Relaxed structures from a DFT study of an N vacancy near the interface of pseudomorphic Al0.25Ga0.75N on GaN(0001)

They can include metastable forms and reference structures, such as a clean host or a free molecule. Learned potentials proposed many of the starting structures, and made any amorphous part.

A periodic cell (Al40Ga280N319, charge +2, net moment 1 μB), relaxed in HSE06:
639
Lattice="12.7344 11.0283 0 -12.7344 11.0283 0 0 0 25.7721" pbc="T T T"
N -0.001 1.84 0.709
N -4.779 4.595 0.708
N -1.591 4.594 0.708
N 1.589 4.594 0.71
N 4.776 4.578 0.711
N -6.369 7.353 0.664
N -3.186 7.355 0.708
N -0.001 7.352 0.666
N 3.169 7.362 0.711
N 6.384 7.362 0.658
N -11.142 10.107 0.708
N -7.962 10.108 0.709
N -4.775 10.107 0.708
N -1.595 10.108 0.709
N 1.592 10.108 0.71
N 4.773 10.108 0.709
N 7.961 10.109 0.709
N 11.14 10.108 0.709
N -9.552 12.867 0.666
N -6.369 12.868 0.71
N -3.185 12.866 0.664
N -0.002 12.869 0.708
N 3.183 12.867 0.664
N 6.366 12.869 0.708
N 9.55 12.867 0.664
N -4.778 15.622 0.709
N -1.591 15.622 0.708
N 1.589 15.623 0.708
N 4.776 15.623 0.708
N -3.184 18.383 0.709
N 0 18.381 0.664
N 3.183 18.383 0.708
Ga 4.779 6.436 1.006
Ga -3.188 3.672 1.329
Ga -0.011 3.671 1.342
Ga 3.166 3.659 1.319
Ga -4.784 6.436 1.329
Ga -1.597 6.434 1.326
Ga 1.568 6.427 1.319
Ga -9.552 9.188 1.343
Ga -6.368 9.182 1.33
Ga -3.186 9.189 1.342
Ga -0.006 9.188 1.328
Ga 3.181 9.211 1.332
Ga 6.368 9.207 1.317
Ga 9.555 9.193 1.34
Ga -11.145 11.944 1.326
Ga -7.965 11.943 1.328
Ga -4.767 11.944 1.326
Ga -1.596 11.95 1.329
Ga 11.135 11.95 1.329
Ga 1.594 11.958 1.325
Ga 4.77 11.961 1.328
Ga 7.964 11.958 1.325
Ga -6.351 14.693 1.332
Ga -3.175 14.694 1.328
Ga 0.002 14.706 1.342
Ga 3.183 14.703 1.329
Ga 6.365 14.709 1.343
Ga -4.761 17.456 1.317
Ga -1.58 17.462 1.325
Ga 1.589 17.464 1.329
Ga 4.779 17.465 1.33
Ga 0 20.212 1.329
N -3.186 3.674 3.288
N 0.001 3.677 3.297
N 3.177 3.681 3.285
N -4.779 6.434 3.288
N -1.594 6.43 3.286
N 1.592 6.426 3.285
N -9.553 9.192 3.297
N -6.368 9.19 3.289
N -3.183 9.189 3.297
N 0.002 9.186 3.29
N 3.191 9.191 3.292
N 6.356 9.187 3.283
N 9.546 9.188 3.297
N -11.148 11.948 3.287
N -4.77 11.948 3.287
N -1.593 11.949 3.289
N 4.772 11.945 3.289
N 11.137 11.948 3.289
N -7.962 11.952 3.29
N 1.595 11.952 3.286
N 7.956 11.952 3.286
N -6.364 14.711 3.292
N -3.187 14.704 3.289
N -0.001 14.705 3.296
N 3.183 14.703 3.288
N 6.365 14.705 3.297
N -4.784 17.454 3.283
N -1.59 17.459 3.286
N 1.589 17.462 3.288
N 4.776 17.464 3.289
N -0.004 20.215 3.288
Ga -0.007 1.834 3.93
Ga -4.778 4.597 3.928
Ga -1.6 4.592 3.93
Ga 1.576 4.587 3.944
Ga -6.37 7.351 3.931
Ga -3.193 7.351 3.928
Ga -0.037 7.359 3.937
Ga -11.146 10.103 3.928
Ga -7.959 10.101 3.929
Ga -4.776 10.103 3.928
Ga -1.598 10.113 3.929
Ga 1.567 10.137 3.934
Ga 4.775 10.128 3.943
Ga 7.979 10.136 3.933
Ga 11.148 10.113 3.929
Ga -9.564 12.831 3.937
Ga -6.357 12.831 3.933
Ga -3.179 12.864 3.933
Ga -0.003 12.871 3.929
Ga 3.184 12.875 3.933
Ga 6.364 12.873 3.93
Ga 9.551 12.871 3.932
Ga -4.761 15.615 3.943
Ga -1.588 15.621 3.93
Ga 1.594 15.625 3.928
Ga 4.773 15.627 3.928
Ga -3.151 18.386 3.933
Ga 0.006 18.38 3.931
Ga 3.184 18.378 3.928
Ga 4.772 4.401 4.002
Ga 3.013 7.448 4.002
Ga 6.53 7.447 4.003
N -0.002 1.837 5.884
N -4.776 4.596 5.883
N -1.594 4.595 5.884
N 1.59 4.595 5.889
N 4.773 4.595 5.891
N -6.368 7.353 5.885
N -3.184 7.352 5.883
N 0.002 7.351 5.885
N 3.182 7.351 5.891
N 6.365 7.351 5.892
N -11.145 10.11 5.883
N -7.96 10.112 5.883
N -4.777 10.11 5.883
N -1.591 10.108 5.883
N 1.593 10.107 5.883
N 4.774 10.11 5.888
N 7.954 10.107 5.882
N 11.139 10.108 5.883
N -9.552 12.869 5.885
N -6.369 12.869 5.883
N -3.185 12.866 5.885
N -0.001 12.865 5.883
N 3.182 12.866 5.885
N 6.366 12.865 5.884
N 9.549 12.865 5.885
N -4.776 15.623 5.888
N -1.594 15.624 5.883
N 1.591 15.624 5.883
N 4.774 15.624 5.883
N -3.189 18.378 5.882
N -0.003 18.381 5.884
N 3.182 18.381 5.883
Ga -3.189 3.677 6.525
Ga -0.013 3.67 6.53
Ga 3.161 3.664 6.548
Ga -4.779 6.433 6.524
Ga -1.601 6.431 6.528
Ga 1.569 6.42 6.548
Ga 4.773 6.433 6.535
Ga -9.552 9.188 6.524
Ga -6.369 9.189 6.525
Ga -3.186 9.189 6.525
Ga -0.005 9.193 6.53
Ga 3.183 9.215 6.547
Ga 6.365 9.215 6.547
Ga 9.553 9.192 6.53
Ga -11.15 11.942 6.528
Ga -7.96 11.942 6.53
Ga -4.772 11.942 6.528
Ga -1.591 11.946 6.526
Ga 11.139 11.946 6.526
Ga 1.59 11.954 6.528
Ga 4.774 11.96 6.53
Ga 7.957 11.954 6.528
Ga -6.347 14.692 6.547
Ga -3.174 14.699 6.53
Ga 0.002 14.705 6.525
Ga 3.183 14.709 6.525
Ga 6.365 14.708 6.524
Ga -4.756 17.448 6.547
Ga -1.586 17.459 6.528
Ga 1.593 17.461 6.524
Ga 4.774 17.462 6.523
Ga -0.001 20.218 6.525
N -3.185 3.676 8.477
N -0.001 3.677 8.482
N 3.183 3.678 8.484
N -4.776 6.433 8.476
N -1.592 6.433 8.478
N 1.592 6.433 8.484
N 4.774 6.433 8.471
N -9.552 9.191 8.479
N -6.368 9.191 8.476
N -3.185 9.191 8.479
N 0 9.19 8.478
N 3.183 9.189 8.486
N 6.365 9.189 8.484
N 9.548 9.19 8.48
N -11.144 11.948 8.478
N -7.96 11.949 8.478
N -4.778 11.949 8.478
N -1.593 11.947 8.477
N 1.591 11.946 8.478
N 4.774 11.946 8.479
N 7.957 11.946 8.478
N 11.141 11.947 8.477
N -6.369 14.706 8.486
N -3.186 14.705 8.479
N -0.002 14.704 8.479
N 3.182 14.704 8.477
N 6.366 14.704 8.479
N -4.778 17.461 8.484
N -1.595 17.462 8.477
N 1.59 17.461 8.476
N 4.774 17.461 8.476
N -0.002 20.219 8.477
Ga -0.002 1.835 9.122
Ga -4.776 4.597 9.119
Ga -1.597 4.596 9.122
Ga 1.587 4.593 9.131
Ga 4.773 4.595 9.13
Ga -6.369 7.352 9.115
Ga -3.187 7.351 9.12
Ga -0.006 7.354 9.124
Ga 3.181 7.351 9.13
Ga 6.367 7.353 9.127
Ga -11.145 10.108 9.12
Ga -7.959 10.107 9.12
Ga -4.778 10.108 9.12
Ga -1.594 10.111 9.121
Ga 1.585 10.113 9.126
Ga 4.775 10.115 9.13
Ga 7.961 10.113 9.126
Ga 11.144 10.11 9.121
Ga -9.552 12.861 9.124
Ga -6.368 12.86 9.126
Ga -3.184 12.865 9.12
Ga -0.002 12.866 9.12
Ga 3.182 12.869 9.119
Ga 6.366 12.868 9.121
Ga 9.55 12.867 9.118
Ga -4.771 15.622 9.13
Ga -1.592 15.624 9.122
Ga 1.592 15.625 9.118
Ga 4.773 15.625 9.118
Ga -3.18 18.381 9.126
Ga 0.001 18.381 9.117
Ga 3.183 18.379 9.118
N -0.001 1.836 11.074
N -4.774 4.597 11.072
N -1.595 4.596 11.074
N 1.593 4.597 11.078
N 4.772 4.598 11.076
N -3.184 7.35 11.072
N 3.183 7.349 11.076
N -6.368 7.353 11.066
N -0.001 7.352 11.071
N 6.365 7.351 11.071
N -11.146 10.111 11.072
N -7.958 10.111 11.072
N -4.779 10.111 11.072
N -1.59 10.11 11.073
N 1.589 10.11 11.076
N 4.776 10.11 11.078
N 7.955 10.11 11.076
N 11.143 10.11 11.073
N -9.552 12.867 11.07
N -6.369 12.864 11.076
N -3.185 12.867 11.069
N -0.001 12.863 11.073
N 3.182 12.866 11.068
N 6.366 12.863 11.073
N 9.549 12.866 11.068
N -4.775 15.625 11.078
N -1.596 15.625 11.074
N 1.593 15.625 11.072
N 4.772 15.625 11.072
N -3.186 18.378 11.076
N -0.002 18.381 11.067
N 3.182 18.378 11.071
Ga -3.186 3.674 11.715
Ga -0.003 3.675 11.707
Ga 3.182 3.673 11.721
Ga -4.779 6.435 11.713
Ga -1.593 6.434 11.716
Ga 1.587 6.435 11.721
Ga 4.776 6.434 11.724
Ga -9.552 9.19 11.702
Ga -6.369 9.187 11.714
Ga -3.185 9.19 11.703
Ga -0.002 9.189 11.718
Ga 3.182 9.191 11.709
Ga 6.366 9.189 11.721
Ga 9.55 9.191 11.707
Ga -11.143 11.947 11.717
Ga -7.962 11.947 11.718
Ga -4.774 11.947 11.717
Ga -1.594 11.948 11.715
Ga 1.593 11.95 11.717
Ga 7.96 11.95 11.716
Ga 11.139 11.948 11.715
Ga 4.772 11.951 11.718
Ga -6.368 14.703 11.709
Ga -3.183 14.701 11.718
Ga 0 14.705 11.703
Ga 3.183 14.703 11.714
Ga 6.366 14.706 11.702
Ga -4.778 17.463 11.721
Ga -1.59 17.462 11.716
Ga 1.589 17.463 11.713
Ga 4.776 17.463 11.713
Ga -0.001 20.216 11.714
N -9.552 9.191 13.648
N -3.185 9.191 13.649
N -0.001 14.704 13.649
N 6.366 14.704 13.648
N -3.185 3.641 13.672
N 3.183 3.642 13.677
N -0.001 3.676 13.651
N -4.807 6.451 13.671
N -1.563 6.451 13.674
N 1.561 6.451 13.677
N 4.804 6.451 13.678
N -6.368 9.156 13.671
N -0.001 9.156 13.675
N 3.183 9.19 13.653
N 6.366 9.155 13.676
N 9.549 9.19 13.651
N -11.113 11.965 13.674
N -7.99 11.965 13.674
N -4.747 11.965 13.674
N -1.623 11.965 13.673
N 1.621 11.964 13.674
N 4.744 11.964 13.674
N 7.988 11.964 13.674
N 11.111 11.965 13.673
N -6.369 14.705 13.653
N -3.185 14.67 13.675
N 3.182 14.67 13.672
N -4.807 17.479 13.676
N -1.563 17.479 13.673
N 1.56 17.479 13.671
N 4.804 17.479 13.671
N -0.001 20.184 13.672
Ga -0.001 1.84 14.292
Ga -4.779 4.595 14.29
Ga -1.592 4.594 14.291
Ga 1.588 4.594 14.294
Ga 4.776 4.594 14.297
Al -6.369 7.352 14.275
Ga -3.186 7.354 14.29
Al -0.002 7.352 14.279
Ga 3.182 7.355 14.297
Al 6.366 7.353 14.282
Ga -11.142 10.108 14.29
Ga -7.962 10.107 14.29
Ga -4.775 10.108 14.29
Ga -1.596 10.109 14.291
Ga 1.592 10.109 14.293
Ga 4.773 10.109 14.294
Ga 7.96 10.109 14.293
Ga 11.141 10.109 14.291
Al -9.552 12.866 14.279
Ga -6.368 12.867 14.293
Al -3.185 12.866 14.278
Ga -0.001 12.869 14.291
Al 3.182 12.867 14.277
Ga 6.366 12.869 14.291
Al 9.55 12.867 14.277
Ga -4.778 15.622 14.294
Ga -1.591 15.623 14.291
Ga 1.589 15.623 14.29
Ga 4.776 15.623 14.289
Ga -3.184 18.383 14.293
Al -0.001 18.381 14.276
Ga 3.183 18.382 14.289
N -0.001 1.873 16.247
N -4.807 4.578 16.245
N -1.563 4.578 16.247
N -6.368 7.352 16.169
N -3.185 7.387 16.246
N -0.001 7.352 16.174
N 6.365 7.352 16.177
N -11.113 10.092 16.246
N -7.99 10.092 16.246
N -4.746 10.092 16.246
N -1.623 10.092 16.247
N 1.621 10.092 16.249
N 4.744 10.092 16.25
N 7.988 10.092 16.248
N 11.111 10.092 16.246
N -9.552 12.867 16.173
N -6.368 12.902 16.249
N -3.185 12.866 16.172
N -0.001 12.901 16.246
N 3.182 12.867 16.171
N 6.366 12.902 16.246
N 9.55 12.866 16.171
N -1.563 15.606 16.247
N 1.56 15.606 16.245
N 4.804 15.606 16.245
N -3.185 18.415 16.248
N -0.001 18.381 16.17
N 3.182 18.416 16.244
N 1.561 4.578 16.25
N 4.804 4.578 16.252
N 3.183 7.387 16.252
N -4.807 15.606 16.25
Ga -3.186 3.668 16.848
Al -0.002 3.676 16.845
Ga -4.784 6.438 16.847
Ga -1.587 6.437 16.849
Al -9.552 9.19 16.844
Ga -6.368 9.181 16.848
Al -3.185 9.19 16.844
Ga -0.002 9.183 16.849
Al 3.182 9.191 16.848
Al 9.55 9.191 16.845
Ga -11.137 11.951 16.849
Ga -7.967 11.95 16.849
Ga -4.769 11.951 16.849
Ga -1.6 11.952 16.848
Ga 1.598 11.953 16.848
Ga 4.767 11.953 16.849
Ga 7.965 11.953 16.848
Ga 11.134 11.952 16.848
Al -6.368 14.704 16.848
Ga -3.183 14.696 16.849
Al 0 14.705 16.844
Ga 3.183 14.697 16.847
Al 6.366 14.705 16.843
Ga -1.584 17.466 16.848
Ga 1.584 17.466 16.847
Ga 4.781 17.466 16.847
Ga -0.001 20.21 16.848
Ga 3.182 3.667 16.852
Ga 1.583 6.438 16.852
Ga 4.782 6.438 16.854
Ga 6.366 9.183 16.852
Ga -4.783 17.466 16.852
N -0.002 3.676 18.739
N -9.552 9.19 18.737
N -3.185 9.19 18.737
N 3.182 9.19 18.743
N 9.55 9.191 18.738
N -6.369 14.704 18.743
N -0.001 14.705 18.737
N 6.366 14.705 18.737
N -3.185 3.639 18.806
N 3.183 3.639 18.812
N -4.809 6.452 18.805
N -1.561 6.452 18.807
N 1.559 6.453 18.812
N 4.807 6.452 18.816
N -6.368 9.153 18.805
N -0.002 9.153 18.808
N 6.366 9.153 18.812
N -11.112 11.966 18.807
N -7.992 11.965 18.807
N -4.744 11.966 18.807
N -1.625 11.966 18.806
N 1.623 11.967 18.807
N 4.742 11.967 18.807
N 7.99 11.967 18.806
N 11.109 11.966 18.806
N -3.184 14.667 18.807
N 3.183 14.668 18.805
N -4.809 17.481 18.812
N -1.56 17.48 18.806
N 1.559 17.48 18.805
N 4.807 17.48 18.805
N -0.001 20.181 18.806
Ga -0.001 1.845 19.407
Ga -4.784 4.592 19.406
Ga -1.588 4.592 19.407
Ga 1.582 4.59 19.406
Ga 4.781 4.59 19.41
Al -6.369 7.352 19.405
Ga -3.186 7.36 19.406
Al -0.004 7.353 19.406
Ga 3.182 7.361 19.41
Al 6.367 7.353 19.411
Ga -11.137 10.104 19.406
Ga -7.967 10.104 19.406
Ga -4.77 10.104 19.406
Ga -1.601 10.106 19.407
Ga 1.595 10.108 19.406
Ga 4.768 10.109 19.406
Ga 7.967 10.108 19.406
Ga 11.136 10.106 19.406
Al -9.552 12.863 19.406
Ga -6.368 12.871 19.406
Al -3.184 12.866 19.406
Ga -0.001 12.875 19.406
Al 3.182 12.868 19.406
Ga 6.366 12.876 19.406
Al 9.55 12.867 19.406
Ga -4.781 15.618 19.406
Ga -1.585 15.62 19.406
Ga 1.585 15.62 19.406
Ga 4.781 15.621 19.406
Ga -3.182 18.389 19.406
Al 0 18.381 19.405
Ga 3.183 18.388 19.406
N -6.369 7.352 21.297
N -0.004 7.353 21.299
N 6.366 7.352 21.31
N -9.552 12.864 21.299
N -3.184 12.866 21.299
N 3.182 12.868 21.298
N 9.55 12.867 21.298
N 0 18.381 21.297
N -0.001 1.875 21.368
N -4.809 4.577 21.366
N -1.561 4.577 21.368
N 1.556 4.575 21.37
N 4.806 4.577 21.381
N -3.186 7.389 21.367
N 3.183 7.389 21.381
N -11.111 10.09 21.367
N -7.992 10.09 21.367
N -4.744 10.09 21.367
N -1.626 10.091 21.368
N 1.621 10.093 21.369
N 4.742 10.094 21.369
N 7.992 10.093 21.368
N 11.11 10.091 21.367
N -6.368 12.901 21.369
N -0.002 12.904 21.367
N 6.366 12.905 21.367
N -4.807 15.604 21.369
N -1.56 15.605 21.367
N 1.559 15.605 21.366
N 4.807 15.606 21.366
N -3.182 18.419 21.368
N 3.183 18.418 21.366
Ga -3.187 3.669 21.965
Al -0.005 3.674 21.967
Ga 3.176 3.661 21.958
Ga -4.786 6.438 21.965
Ga -1.59 6.437 21.965
Ga 1.575 6.435 21.958
Ga 4.782 6.438 21.964
Al -9.552 9.189 21.967
Ga -6.368 9.18 21.965
Al -3.185 9.19 21.967
Ga -0.004 9.184 21.965
Al 3.181 9.199 21.962
Ga 6.368 9.191 21.958
Al 9.552 9.192 21.966
Ga -11.139 11.948 21.965
Ga -7.967 11.948 21.965
Ga -4.767 11.948 21.965
Ga -1.599 11.951 21.965
Ga 1.597 11.956 21.965
Ga 4.767 11.958 21.964
Ga 7.966 11.956 21.964
Ga 11.133 11.951 21.965
Al -6.362 14.699 21.962
Ga -3.18 14.694 21.964
Al 0.001 14.705 21.967
Ga 3.183 14.699 21.965
Al 6.366 14.707 21.967
Ga -4.775 17.463 21.958
Ga -1.581 17.465 21.964
Ga 1.585 17.466 21.965
Ga 4.782 17.466 21.966
Ga 0 20.209 21.965
N -3.186 3.638 23.926
N 3.176 3.631 23.927
N -0.003 3.675 23.865
N -4.812 6.453 23.925
N -1.561 6.453 23.927
N 1.548 6.451 23.927
N -9.552 9.19 23.864
N -6.368 9.15 23.926
N -3.184 9.19 23.864
N -0.001 9.151 23.928
N 3.181 9.2 23.864
N 6.368 9.16 23.925
N 9.551 9.191 23.865
N -11.111 11.965 23.927
N -7.994 11.966 23.928
N -4.74 11.965 23.927
N -1.626 11.967 23.926
N 1.625 11.97 23.927
N 4.74 11.97 23.927
N 7.993 11.97 23.927
N 11.107 11.967 23.926
N -6.361 14.698 23.864
N -3.182 14.664 23.927
N 0 14.705 23.863
N 3.183 14.666 23.925
N 6.366 14.706 23.863
N -4.802 17.479 23.925
N -1.556 17.481 23.927
N 1.558 17.481 23.925
N 4.809 17.482 23.925
N -0.001 20.179 23.926
N 4.809 6.453 23.96
Ga -0.003 1.84 24.522
Ga -4.782 4.594 24.523
Ga -1.593 4.593 24.522
Ga 1.578 4.588 24.519
Ga 4.778 4.561 24.478
Al -6.369 7.351 24.534
Ga -3.189 7.357 24.523
Al -0.012 7.355 24.532
Ga 3.155 7.373 24.478
Al 6.393 7.368 24.493
Ga -11.139 10.103 24.523
Ga -7.964 10.102 24.523
Ga -4.773 10.103 24.523
Ga -1.601 10.108 24.523
Ga 1.586 10.117 24.521
Ga 4.772 10.117 24.517
Ga 7.97 10.116 24.52
Ga 11.141 10.108 24.523
Al -9.555 12.855 24.532
Ga -6.365 12.859 24.521
Al -3.183 12.864 24.532
Ga -0.002 12.874 24.523
Al 3.182 12.871 24.532
Ga 6.367 12.877 24.522
Al 9.551 12.869 24.532
Ga -4.771 15.617 24.517
Ga -1.584 15.621 24.522
Ga 1.588 15.623 24.523
Ga 4.778 15.623 24.524
Ga -3.173 18.388 24.52
Al 0.003 18.38 24.533
Ga 3.184 18.384 24.524
